Relaxed structures from a DFT study of F on O's site next to interstitial N in HfO2 (P21/c); on the O site with 3 Hf at a mean 2.08 Å

They can include metastable forms, forms that only their symmetry keeps from distorting, and reference structures, such as a clean host or a free molecule. Many lattices were held, and may come from another functional. Learned potentials proposed many of the starting structures, and made any amorphous part.

A supercell with the defect (1 F, 48 Hf, 1 N and 95 O atoms, charge +1, net moment 1 μB), relaxed in HSE06:
145
Lattice="-4.2489 10.3633 -5.2169 4.2489 10.3633 5.2169 11.0918 -5.1816 -5.2374" pbc="T T T"
Hf 7.75 5.395 -8.923
O 6.18 6.517 -7.953
O 6.659 3.856 -7.732
O 6.652 9.033 -7.728
O 8.48 11.242 -7.059
O 8.464 0.864 -7.024
O 3.373 6.06 -7.041
O 8.498 6.06 -7.041
Hf 5.093 4.974 -6.761
Hf 5.084 10.152 -6.766
Hf 7.307 2.385 -6.315
Hf 2.192 7.55 -6.319
Hf 7.305 7.557 -6.313
O 9.025 -1.75 -6.046
O 3.919 3.475 -6.023
O 9.039 3.464 -6.047
O -1.204 8.641 -6.023
O 3.885 8.676 -6.004
O 9.01 8.651 -6.024
O 10.86 -3.933 -5.352
O 10.841 1.244 -5.361
O 0.62 11.614 -5.353
O 5.752 11.626 -5.362
O 5.741 1.26 -5.342
O 0.622 6.447 -5.335
O 5.723 6.448 -5.34
O 10.793 6.454 -5.315
O 10.854 11.615 -5.346
O 6.222 3.934 -5.118
O 1.101 9.114 -5.134
O 6.207 9.112 -5.119
O 2.965 12.022 -4.499
O 8.049 1.727 -4.435
O 2.927 6.909 -4.42
O 8.023 6.914 -4.417
O -2.168 12.081 -4.414
O 8.06 12.088 -4.45
Hf 9.765 -2.385 -4.151
Hf 4.655 13.164 -4.173
Hf 9.772 13.176 -4.158
Hf 4.657 2.809 -4.143
Hf 9.753 2.822 -4.15
Hf -0.472 7.982 -4.147
Hf 4.642 7.996 -4.141
Hf 9.749 7.975 -4.126
Hf -0.46 13.17 -4.13
Hf 1.731 10.561 -3.794
Hf 6.877 0.214 -3.717
Hf 11.988 0.214 -3.713
Hf 1.763 5.394 -3.701
Hf 6.859 5.402 -3.702
Hf 12.006 5.403 -3.732
Hf 6.909 10.582 -3.73
Hf 11.976 10.586 -3.694
Hf 6.873 15.758 -3.705
O 8.59 -0.882 -3.43
O 3.473 4.311 -3.413
O 8.581 4.317 -3.427
O -1.609 9.508 -3.412
O 8.599 9.5 -3.418
O 3.461 14.632 -3.399
O 8.59 14.669 -3.426
O 3.44 9.493 -3.343
O 10.424 1.341 -2.753
O 5.346 11.677 -2.754
O 5.305 1.33 -2.74
O 0.173 6.508 -2.716
O 5.291 6.518 -2.72
O 10.417 6.511 -2.725
O 0.269 11.672 -2.717
O 10.417 11.709 -2.734
O 5.304 16.87 -2.731
O 5.775 -1.341 -2.518
O 0.666 3.841 -2.496
O 5.777 3.851 -2.506
O 10.902 3.856 -2.531
O 0.698 9 -2.515
O 5.801 9.016 -2.511
O 10.898 9.027 -2.506
O 0.644 14.207 -2.481
O 5.78 14.199 -2.512
O 2.77 11.634 -2.036
O 7.624 0.88 -1.853
O 2.493 0.87 -1.824
O 2.471 6.031 -1.804
O 12.716 6.006 -1.82
O 7.61 6.051 -1.818
O 7.619 11.237 -1.82
O 2.5 16.413 -1.813
Hf 4.205 -0.22 -1.562
Hf 4.338 10.215 -1.577
Hf -0.921 4.943 -1.521
Hf 4.209 4.96 -1.528
Hf 9.338 4.972 -1.547
Hf 9.335 10.148 -1.53
Hf -0.868 10.157 -1.525
Hf -0.916 15.328 -1.514
Hf 4.216 15.321 -1.524
Hf 1.327 2.373 -1.079
Hf 6.445 2.371 -1.115
Hf 11.557 2.386 -1.117
Hf 1.227 7.49 -1.111
Hf 6.445 7.537 -1.088
Hf 11.552 7.539 -1.105
N 2.269 10.762 -1.075
Hf 6.47 12.76 -1.093
Hf 1.331 17.916 -1.071
Hf 1.269 12.794 -0.993
F 3.167 8.389 -0.934
O 13.291 3.45 -0.847
O 3.047 3.455 -0.797
O 8.153 3.472 -0.813
O 8.142 8.646 -0.808
O 3.011 13.876 -0.738
O 4.868 6.427 -0.098
O 9.98 6.434 -0.123
O 4.888 11.653 -0.131
O 0.236 3.921 0.117
O 5.356 3.91 0.115
O 10.467 3.924 0.09
O 0.255 9.086 0.095
O 5.276 9.114 0.09
O 10.461 9.099 0.094
O 0.218 14.293 0.124
O 5.361 14.302 0.102
O 0.246 19.472 0.112
O 2.066 6.927 0.773
O 7.175 6.89 0.796
O 12.295 6.892 0.781
O 7.188 12.085 0.792
O 2.059 17.278 0.815
O 1.999 12.227 0.939
Hf 3.82 7.93 1.144
Hf 8.9 7.982 1.07
Hf 3.785 13.203 1.106
Hf 6.018 5.373 1.53
Hf 5.999 10.59 1.512
O 2.644 9.5 1.729
O 2.611 4.315 1.802
O 7.704 9.484 1.788
O 2.624 14.723 1.819
O 4.439 6.509 2.507
O 4.439 11.692 2.487
O 4.922 9.01 2.718
Hf 3.359 10.151 3.683
